Relaxed surfaces of Ni3CuO (Pm-3m)

Miller indices refer to the conventional cell with roughly a = 3.9 Å. A slab's termination, or an adsorbate's site, needn't be the most stable one. Unless it was free, the lattice is the bulk crystal's, which may come from another functional.

A (310) slab (16 Cu, 48 Ni and 16 O atoms, net moment 1.1 μB), relaxed in r2SCAN with the first 40 atoms held:
80
Lattice="7.4882 0 0 -0.31 11.9092 0 0 0 22.9627" pbc="T T F"
Ni 1.777 0.948 5.605
Cu 0.033 10.867 5.966
Ni 1.674 9 6.218
Ni 5.62 9.035 6.19
O 1.824 7.011 6.269
O 5.57 7.034 6.264
Ni -0.048 7.111 6.549
Ni 3.699 7.137 6.542
Ni 2.543 11.088 6.473
Cu 3.97 1.286 6.553
Ni 7.219 1.156 6.685
Ni 5.171 11.275 6.836
Ni 1.837 5.318 7.04
Ni 5.59 5.337 7.062
Ni -0.017 3.448 7.591
Ni 3.72 3.511 7.592
O 1.858 3.562 7.57
O 5.589 3.562 7.567
Cu 3.659 9.375 7.675
Cu -0.148 9.407 7.799
Ni 1.886 1.664 7.941
Ni 1.768 7.605 8.141
Ni 5.507 7.614 8.138
Ni 5.603 1.776 8.247
Cu -0.077 5.859 8.761
Cu 3.667 5.859 8.761
Ni -0.232 11.814 8.761
O 1.64 11.814 8.761
Ni 3.512 11.814 8.761
O 5.384 11.814 8.761
Ni 1.833 4.082 9.349
Ni 5.577 4.082 9.349
Ni 1.678 10.037 9.349
Ni 5.422 10.037 9.349
Cu 0 2.305 9.937
Cu 3.744 2.305 9.937
Ni -0.155 8.26 9.937
O 1.717 8.26 9.937
Ni 3.589 8.26 9.937
O 5.461 8.26 9.937
Ni 1.939 0.504 10.471
Ni 5.674 0.473 10.516
Ni 1.771 6.47 10.526
Ni 5.516 6.464 10.52
Ni -0.045 4.706 11.148
O 1.826 4.676 11.124
O 5.572 4.671 11.127
Cu -0.225 10.627 11.123
Cu 3.518 10.632 11.123
Ni 3.698 4.707 11.151
Ni 1.864 2.879 11.666
Ni 5.613 2.88 11.682
Ni 1.666 8.894 11.736
Ni 5.41 8.896 11.733
Ni 0.019 1.115 12.207
O 1.884 1.057 12.213
Ni 3.762 1.121 12.208
O 5.637 1.064 12.25
Cu -0.122 7.066 12.2
Cu 3.63 7.067 12.199
Ni 1.859 5.167 12.988
Ni 5.603 5.169 12.988
Ni 1.589 11.2 12.963
Ni 5.338 11.203 12.978
Cu 0.001 3.381 13.377
Cu 3.742 3.386 13.374
Ni -0.237 9.458 13.444
Ni 3.507 9.46 13.445
O 5.377 9.403 13.548
O 1.633 9.403 13.553
Ni 1.765 7.52 13.796
Ni 5.509 7.524 13.807
Ni 1.893 1.793 14.038
Ni 5.626 1.794 14.057
Cu 3.761 0.139 14.392
Cu 0.029 0.152 14.395
Ni 0.015 5.775 14.406
Ni 3.758 5.775 14.403
O 1.886 5.894 14.689
O 5.63 5.896 14.688

A (310) slab with F added as an adsorbate (16 Cu, 1 F, 48 Ni and 16 O atoms, net moment 3 μB), relaxed in r2SCAN with the first 40 atoms held:
81
Lattice="7.4882 0 0 -0.31 11.9092 0 0 0 22.9627" pbc="T T F"
O 1.866 5.922 5.776
O 5.61 5.923 5.777
Cu 3.754 0.137 6.072
Cu 0.011 0.152 6.066
Ni -0.005 5.803 6.053
Ni 3.738 5.802 6.056
Ni 1.877 1.812 6.391
Ni 5.605 1.815 6.39
Ni 1.758 7.545 6.668
Ni 5.502 7.549 6.658
O 1.635 9.416 6.948
O 5.379 9.419 6.952
Ni -0.236 9.478 7.04
Ni 3.509 9.482 7.039
Cu -0.025 3.419 7.076
Cu 3.719 3.424 7.08
Ni 1.835 5.2 7.48
Ni 5.579 5.201 7.48
Ni 1.579 11.222 7.507
Ni 5.331 11.225 7.51
O 1.861 1.103 8.212
O 5.615 1.107 8.202
Ni -0.004 1.156 8.235
Ni 3.74 1.158 8.236
Cu -0.128 7.072 8.263
Cu 3.621 7.074 8.264
Ni 1.833 2.93 8.761
Ni 5.577 2.93 8.761
Ni 1.678 8.884 8.761
Ni 5.422 8.884 8.761
Ni -0.077 4.706 9.349
O 1.795 4.706 9.349
Ni 3.667 4.706 9.349
O 5.539 4.706 9.349
Cu -0.232 10.661 9.349
Cu 3.512 10.661 9.349
Ni 1.911 0.529 9.937
Ni 5.655 0.529 9.937
Ni 1.756 6.483 9.937
Ni 5.5 6.483 9.937
Cu -0.005 2.334 10.549
Cu 3.73 2.335 10.549
Ni -0.167 8.26 10.534
O 1.71 8.289 10.523
Ni 3.576 8.254 10.533
O 5.445 8.273 10.528
Ni 5.577 4.084 11.143
Ni 1.662 10.081 11.138
Ni 5.399 10.079 11.093
Ni 1.824 4.075 11.151
Cu -0.085 5.857 11.68
Cu 3.665 5.861 11.679
Ni -0.249 11.863 11.681
O 1.623 11.883 11.694
Ni 3.488 11.86 11.714
O 5.36 11.893 11.676
Ni 5.636 1.768 12.349
Ni 1.724 7.655 12.313
Ni 5.471 7.655 12.312
Ni 1.894 1.731 12.416
Cu -0.211 9.515 12.72
Cu 3.555 9.485 12.732
Ni -0.003 3.45 12.909
O 1.867 3.53 12.939
Ni 3.741 3.487 12.889
O 5.617 3.564 12.931
Ni 1.826 5.343 13.388
Ni 5.566 5.36 13.388
Ni 5.35 11.191 13.515
Ni 7.449 0.957 13.808
Ni 1.705 11.412 13.794
Cu 3.913 1.136 13.911
Ni -0.103 7.222 13.858
Ni 3.629 7.175 13.889
O 5.511 7.078 14.13
O 1.755 7.062 14.154
Ni 1.657 9.063 14.292
Ni 5.408 9.038 14.364
Ni 3.651 10.489 14.931
Cu 7.21 10.584 14.857
F 3.034 0.207 15.523

A (310) slab with F added as an adsorbate (16 Cu, 1 F, 48 Ni and 16 O atoms, net moment 0.8 μB), relaxed in r2SCAN with the first 40 atoms held:
81
Lattice="7.4882 0 0 -0.31 11.9092 0 0 0 22.9627" pbc="T T F"
O 1.866 5.922 5.776
O 5.61 5.923 5.777
Cu 3.754 0.137 6.072
Cu 0.011 0.152 6.066
Ni -0.005 5.803 6.053
Ni 3.738 5.802 6.056
Ni 1.877 1.812 6.391
Ni 5.605 1.815 6.39
Ni 1.758 7.545 6.668
Ni 5.502 7.549 6.658
O 1.635 9.416 6.948
O 5.379 9.419 6.952
Ni -0.236 9.478 7.04
Ni 3.509 9.482 7.039
Cu -0.025 3.419 7.076
Cu 3.719 3.424 7.08
Ni 1.835 5.2 7.48
Ni 5.579 5.201 7.48
Ni 1.579 11.222 7.507
Ni 5.331 11.225 7.51
O 1.861 1.103 8.212
O 5.615 1.107 8.202
Ni -0.004 1.156 8.235
Ni 3.74 1.158 8.236
Cu -0.128 7.072 8.263
Cu 3.621 7.074 8.264
Ni 1.833 2.93 8.761
Ni 5.577 2.93 8.761
Ni 1.678 8.884 8.761
Ni 5.422 8.884 8.761
Ni -0.077 4.706 9.349
O 1.795 4.706 9.349
Ni 3.667 4.706 9.349
O 5.539 4.706 9.349
Cu -0.232 10.661 9.349
Cu 3.512 10.661 9.349
Ni 1.911 0.529 9.937
Ni 5.655 0.529 9.937
Ni 1.756 6.483 9.937
Ni 5.5 6.483 9.937
Cu -0.017 2.326 10.55
Cu 3.729 2.335 10.549
Ni -0.167 8.258 10.535
O 1.705 8.278 10.539
O 5.451 8.281 10.525
Ni 3.574 8.248 10.557
Ni 1.645 10.079 11.112
Ni 5.395 10.066 11.134
Ni 1.818 4.073 11.15
Ni 5.569 4.074 11.151
Cu 3.668 5.84 11.659
Cu -0.077 5.861 11.681
Ni -0.269 11.842 11.681
Ni 3.48 11.842 11.659
O 1.609 11.905 11.672
O 5.346 11.885 11.677
Ni 5.501 7.64 12.32
Ni 1.88 1.75 12.389
Ni 5.604 1.741 12.375
Ni 1.704 7.699 12.356
Cu -0.17 9.487 12.757
Cu 3.503 9.517 12.756
Ni -0.022 3.415 12.904
O 1.857 3.538 12.94
Ni 3.723 3.471 12.91
O 5.592 3.528 12.938
Ni 5.582 5.332 13.383
Ni 1.833 5.35 13.358
Ni 1.62 11.247 13.54
Ni 5.283 11.258 13.564
Ni 0.013 0.974 13.79
Ni 3.661 7.167 13.803
Cu 3.754 0.979 13.87
Ni -0.09 7.159 13.926
O 1.779 7.045 14.144
O 5.527 7.044 14.166
Ni 5.397 9.03 14.273
Ni 1.63 9.07 14.48
Cu 7.179 10.656 14.848
Ni 3.47 10.591 14.934
F 2.498 9.509 16.162

A (310) slab (16 Cu, 48 Ni and 16 O atoms, net moment 2.2 μB), relaxed in r2SCAN with the first 40 atoms held:
80
Lattice="7.4882 0 0 -0.31 11.9092 0 0 0 22.9627" pbc="T T F"
O 1.866 5.922 5.776
O 5.61 5.923 5.777
Cu 3.754 0.137 6.072
Cu 0.011 0.152 6.066
Ni -0.005 5.803 6.053
Ni 3.738 5.802 6.056
Ni 1.877 1.812 6.391
Ni 5.605 1.815 6.39
Ni 1.758 7.545 6.668
Ni 5.502 7.549 6.658
O 1.635 9.416 6.948
O 5.379 9.419 6.952
Ni -0.236 9.478 7.04
Ni 3.509 9.482 7.039
Cu -0.025 3.419 7.076
Cu 3.719 3.424 7.08
Ni 1.835 5.2 7.48
Ni 5.579 5.201 7.48
Ni 1.579 11.222 7.507
Ni 5.331 11.225 7.51
O 1.861 1.103 8.212
O 5.615 1.107 8.202
Ni -0.004 1.156 8.235
Ni 3.74 1.158 8.236
Cu -0.128 7.072 8.263
Cu 3.621 7.074 8.264
Ni 1.833 2.93 8.761
Ni 5.577 2.93 8.761
Ni 1.678 8.884 8.761
Ni 5.422 8.884 8.761
Ni -0.077 4.706 9.349
O 1.795 4.706 9.349
Ni 3.667 4.706 9.349
O 5.539 4.706 9.349
Cu -0.232 10.661 9.349
Cu 3.512 10.661 9.349
Ni 1.911 0.529 9.937
Ni 5.655 0.529 9.937
Ni 1.756 6.483 9.937
Ni 5.5 6.483 9.937
Ni 3.573 8.246 10.522
Ni -0.171 8.258 10.54
O 1.703 8.28 10.526
O 5.445 8.273 10.524
Cu -0.011 2.341 10.551
Cu 3.733 2.34 10.556
Ni 1.647 10.079 11.122
Ni 5.412 10.083 11.096
Ni 1.822 4.079 11.15
Ni 5.57 4.084 11.155
Cu -0.097 5.869 11.69
Cu 3.653 5.866 11.683
Ni 3.497 11.85 11.667
Ni -0.249 11.875 11.682
O 1.624 11.904 11.689
O 5.367 11.893 11.685
Ni 1.705 7.654 12.321
Ni 5.459 7.678 12.319
Ni 1.899 1.761 12.4
Ni 5.651 1.767 12.395
Cu -0.226 9.526 12.742
Cu 3.558 9.48 12.68
Ni -0.012 3.456 12.913
Ni 3.732 3.49 12.911
O 1.862 3.558 12.941
O 5.603 3.579 12.955
Ni 1.788 5.357 13.398
Ni 5.541 5.384 13.393
Ni 5.372 11.24 13.566
Ni 1.643 11.281 13.581
Ni 0.009 0.966 13.824
Cu 3.803 1.017 13.863
Ni -0.128 7.245 13.896
Ni 3.617 7.207 13.868
O 1.736 7.079 14.141
O 5.491 7.116 14.142
Ni 1.681 9.092 14.285
Ni 5.371 9.111 14.386
Ni 3.511 10.609 14.787
Cu -0.219 10.605 14.904

A (310) slab with H added as an adsorbate (16 Cu, 1 H, 48 Ni and 16 O atoms), relaxed in RPBE with the first 40 atoms held:
81
Lattice="7.645 0 0 0 12.0879 0 0 0 23.2059" pbc="T T F"
O 1.911 9.688 5.823
O 5.734 9.688 5.823
Ni 0 9.634 6.045
Ni 3.823 9.634 6.046
Cu 0 3.81 6.062
Cu 3.823 3.807 6.062
Ni 1.912 5.483 6.491
Ni 5.733 5.483 6.491
Ni 1.911 11.372 6.593
Ni 5.734 11.371 6.593
O 1.911 1.141 6.992
O 5.734 1.141 6.993
Ni 0 1.191 7.085
Ni 3.823 1.193 7.084
Cu 0 7.176 7.101
Cu 3.822 7.176 7.101
Ni 1.911 8.946 7.541
Ni 5.734 8.946 7.541
Ni 1.911 2.975 7.554
Ni 5.734 2.975 7.554
O 1.911 4.787 8.274
O 5.734 4.787 8.274
Ni 0 4.854 8.288
Ni 3.822 4.852 8.287
Cu 0 10.868 8.308
Cu 3.822 10.869 8.308
Ni 1.911 0.604 8.842
Ni 5.734 0.604 8.842
Ni 1.911 6.648 8.842
Ni 5.734 6.648 8.842
Cu 0 2.418 9.446
Cu 3.823 2.418 9.446
Ni 0 8.462 9.446
O 1.911 8.462 9.446
Ni 3.823 8.462 9.446
O 5.734 8.462 9.446
Ni 1.911 4.231 10.051
Ni 5.734 4.231 10.051
Ni 1.911 10.275 10.051
Ni 5.734 10.275 10.051
O 1.911 0.011 10.644
O 5.735 0.015 10.646
Ni 7.644 12.08 10.645
Cu 3.827 6.062 10.69
Cu 7.642 6.065 10.683
Ni 3.823 12.083 10.653
Ni 1.912 1.843 11.243
Ni 5.732 1.842 11.267
Ni 1.916 7.84 11.31
Ni 5.731 7.835 11.314
Ni 3.825 3.629 11.803
Ni 7.644 3.632 11.819
O 1.915 3.698 11.845
Cu 3.825 9.679 11.839
Cu 7.643 9.676 11.827
O 5.73 3.694 11.874
Ni 1.921 11.473 12.471
Ni 5.724 11.498 12.482
Ni 1.904 5.496 12.579
Ni 5.746 5.486 12.623
Cu 0.005 1.218 12.887
Cu 3.82 1.248 12.929
Ni 3.825 7.241 13.085
Ni 0.001 7.27 13.064
O 1.916 7.313 13.17
O 5.732 7.316 13.178
Ni 1.915 9.182 13.547
Ni 5.731 9.195 13.541
Ni 1.924 2.99 13.747
Ni 5.734 3.028 13.795
Ni 3.79 4.609 13.999
Cu 0.042 4.659 14.111
Ni 0.002 10.991 14.105
Ni 3.823 11.042 14.148
O 1.914 10.912 14.368
O 5.734 10.93 14.376
Ni 1.89 0.771 14.592
Ni 5.763 0.77 14.639
Ni 0.049 2.286 15.049
Cu 3.773 2.299 15.159
H 5.866 2.326 15.321
